Relaxed structures: V7Rh

In V7Rh, one Rh atom in 4 was replaced by Fe, Ru or Pt. All runs used one cell of 32 atoms, in which the atoms and the lattice relaxed.

V7Rh (Im-3m), relaxed in r2SCAN+rVV10:
{"group": "Im-3m", "cell": {"a": 5.938}, "sites": [["Rh", "2a", 0, 0, 0], ["V", "6b", 0, 0, 0.5], ["V", "8c", 0.25, 0.25, 0.25]]}

V7Rh (Im-3m), relaxed in HSEsol:
{"group": "Im-3m", "cell": {"a": 5.87}, "sites": [["Rh", "2a", 0, 0, 0], ["V", "6b", 0, 0, 0.5], ["V", "8c", 0.25, 0.25, 0.25]]}

Fe substituting for Rh in V7Rh (Im-3m), 1 in 4, relaxed in r2SCAN:
{"group": "Fm-3m", "cell": {"a": 11.868}, "sites": [["Fe", "4a", 0, 0, 0], ["Rh", "4b", 0, 0, 0.5], ["Rh", "8c", 0.25, 0.25, 0.25], ["V", "24d", 0, 0.25, 0.25], ["V", "24e", 0, 0, 0.2489], ["V", "32f", 0.1218, 0.1218, 0.1218], ["V", "32f", 0.1259, 0.1259, 0.3741]]}

Fe substituting for Rh in V7Rh (Im-3m), 1 in 4, relaxed in PBEsol:
{"group": "Fm-3m", "cell": {"a": 11.783}, "sites": [["Fe", "4a", 0, 0, 0], ["Rh", "4b", 0, 0, 0.5], ["Rh", "8c", 0.25, 0.25, 0.25], ["V", "24d", 0, 0.25, 0.25], ["V", "24e", 0, 0, 0.2489], ["V", "32f", 0.1221, 0.1221, 0.1221], ["V", "32f", 0.1257, 0.1257, 0.3743]]}

Fe substituting for Rh in V7Rh (Im-3m), 1 in 4, relaxed in r2SCAN+rVV10:
{"group": "Fm-3m", "cell": {"a": 11.838}, "sites": [["Fe", "4a", 0, 0, 0], ["Rh", "4b", 0, 0, 0.5], ["Rh", "8c", 0.25, 0.25, 0.25], ["V", "24d", 0, 0.25, 0.25], ["V", "24e", 0, 0, 0.2489], ["V", "32f", 0.1219, 0.1219, 0.1219], ["V", "32f", 0.1258, 0.1258, 0.3742]]}

Fe substituting for Rh in V7Rh (Im-3m), 1 in 4, relaxed in HSE06:
{"group": "Fm-3m", "cell": {"a": 11.807}, "sites": [["Fe", "4a", 0, 0, 0], ["Rh", "4b", 0, 0, 0.5], ["Rh", "8c", 0.25, 0.25, 0.25], ["V", "24d", 0, 0.25, 0.25], ["V", "24e", 0, 0, 0.2482], ["V", "32f", 0.1211, 0.1211, 0.1211], ["V", "32f", 0.1264, 0.1264, 0.3736]]}

Fe substituting for Rh in V7Rh (Im-3m), 1 in 4, relaxed in HSEsol:
{"group": "Fm-3m", "cell": {"a": 11.708}, "sites": [["Fe", "4a", 0, 0, 0], ["Rh", "4b", 0, 0, 0.5], ["Rh", "8c", 0.25, 0.25, 0.25], ["V", "24d", 0, 0.25, 0.25], ["V", "24e", 0, 0, 0.2483], ["V", "32f", 0.1213, 0.1213, 0.1213], ["V", "32f", 0.1263, 0.1263, 0.3737]]}

Ru substituting for Rh in V7Rh (Im-3m), 1 in 4, relaxed in r2SCAN:
{"group": "Fm-3m", "cell": {"a": 11.906}, "sites": [["Rh", "4b", 0, 0, 0.5], ["Rh", "8c", 0.25, 0.25, 0.25], ["Ru", "4a", 0, 0, 0], ["V", "24d", 0, 0.25, 0.25], ["V", "24e", 0, 0, 0.2504], ["V", "32f", 0.1239, 0.1239, 0.1239], ["V", "32f", 0.1253, 0.1253, 0.3747]]}

Ru substituting for Rh in V7Rh (Im-3m), 1 in 4, relaxed in PBEsol:
{"group": "Fm-3m", "cell": {"a": 11.821}, "sites": [["Rh", "4b", 0, 0, 0.5], ["Rh", "8c", 0.25, 0.25, 0.25], ["Ru", "4a", 0, 0, 0], ["V", "24d", 0, 0.25, 0.25], ["V", "24e", 0, 0, 0.2505], ["V", "32f", 0.1239, 0.1239, 0.1239], ["V", "32f", 0.1252, 0.1252, 0.3748]]}

Ru substituting for Rh in V7Rh (Im-3m), 1 in 4, relaxed in r2SCAN+rVV10:
{"group": "Fm-3m", "cell": {"a": 11.876}, "sites": [["Rh", "4b", 0, 0, 0.5], ["Rh", "8c", 0.25, 0.25, 0.25], ["Ru", "4a", 0, 0, 0], ["V", "24d", 0, 0.25, 0.25], ["V", "24e", 0, 0, 0.2505], ["V", "32f", 0.1239, 0.1239, 0.1239], ["V", "32f", 0.1253, 0.1253, 0.3747]]}

Ru substituting for Rh in V7Rh (Im-3m), 1 in 4, relaxed in HSE06:
{"group": "Fm-3m", "cell": {"a": 11.839}, "sites": [["Rh", "4b", 0, 0, 0.5], ["Rh", "8c", 0.25, 0.25, 0.25], ["Ru", "4a", 0, 0, 0], ["V", "24d", 0, 0.25, 0.25], ["V", "24e", 0, 0, 0.2499], ["V", "32f", 0.1235, 0.1235, 0.1235], ["V", "32f", 0.1256, 0.1256, 0.3744]]}

Ru substituting for Rh in V7Rh (Im-3m), 1 in 4, relaxed in HSEsol:
{"group": "Fm-3m", "cell": {"a": 11.743}, "sites": [["Rh", "4b", 0, 0, 0.5], ["Rh", "8c", 0.25, 0.25, 0.25], ["Ru", "4a", 0, 0, 0], ["V", "24d", 0, 0.25, 0.25], ["V", "24e", 0, 0, 0.2501], ["V", "32f", 0.1237, 0.1237, 0.1237], ["V", "32f", 0.1255, 0.1255, 0.3745]]}

Pt substituting for Rh in V7Rh (Im-3m), 1 in 4, relaxed in r2SCAN:
{"group": "Fm-3m", "cell": {"a": 11.917}, "sites": [["Pt", "4a", 0, 0, 0], ["Rh", "4b", 0, 0, 0.5], ["Rh", "8c", 0.25, 0.25, 0.25], ["V", "24d", 0, 0.25, 0.25], ["V", "24e", 0, 0, 0.2498], ["V", "32f", 0.1246, 0.1246, 0.3754], ["V", "32f", 0.1265, 0.1265, 0.1265]]}

Pt substituting for Rh in V7Rh (Im-3m), 1 in 4, relaxed in PBEsol:
{"group": "Fm-3m", "cell": {"a": 11.834}, "sites": [["Pt", "4a", 0, 0, 0], ["Rh", "4b", 0, 0, 0.5], ["Rh", "8c", 0.25, 0.25, 0.25], ["V", "24d", 0, 0.25, 0.25], ["V", "24e", 0, 0, 0.2498], ["V", "32f", 0.1247, 0.1247, 0.3753], ["V", "32f", 0.1264, 0.1264, 0.1264]]}

Pt substituting for Rh in V7Rh (Im-3m), 1 in 4, relaxed in r2SCAN+rVV10:
{"group": "Fm-3m", "cell": {"a": 11.887}, "sites": [["Pt", "4a", 0, 0, 0], ["Rh", "4b", 0, 0, 0.5], ["Rh", "8c", 0.25, 0.25, 0.25], ["V", "24d", 0, 0.25, 0.25], ["V", "24e", 0, 0, 0.2497], ["V", "32f", 0.1246, 0.1246, 0.3754], ["V", "32f", 0.1265, 0.1265, 0.1265]]}

Pt substituting for Rh in V7Rh (Im-3m), 1 in 4, relaxed in HSE06:
{"group": "Fm-3m", "cell": {"a": 11.85}, "sites": [["Pt", "4a", 0, 0, 0], ["Rh", "4b", 0, 0, 0.5], ["Rh", "8c", 0.25, 0.25, 0.25], ["V", "24d", 0, 0.25, 0.25], ["V", "24e", 0, 0, 0.2501], ["V", "32f", 0.1244, 0.1244, 0.3756], ["V", "32f", 0.1267, 0.1267, 0.1267]]}

Pt substituting for Rh in V7Rh (Im-3m), 1 in 4, relaxed in HSEsol:
{"group": "Fm-3m", "cell": {"a": 11.754}, "sites": [["Pt", "4a", 0, 0, 0], ["Rh", "4b", 0, 0, 0.5], ["Rh", "8c", 0.25, 0.25, 0.25], ["V", "24d", 0, 0.25, 0.25], ["V", "24e", 0, 0, 0.25], ["V", "32f", 0.1245, 0.1245, 0.3755], ["V", "32f", 0.1266, 0.1266, 0.1266]]}
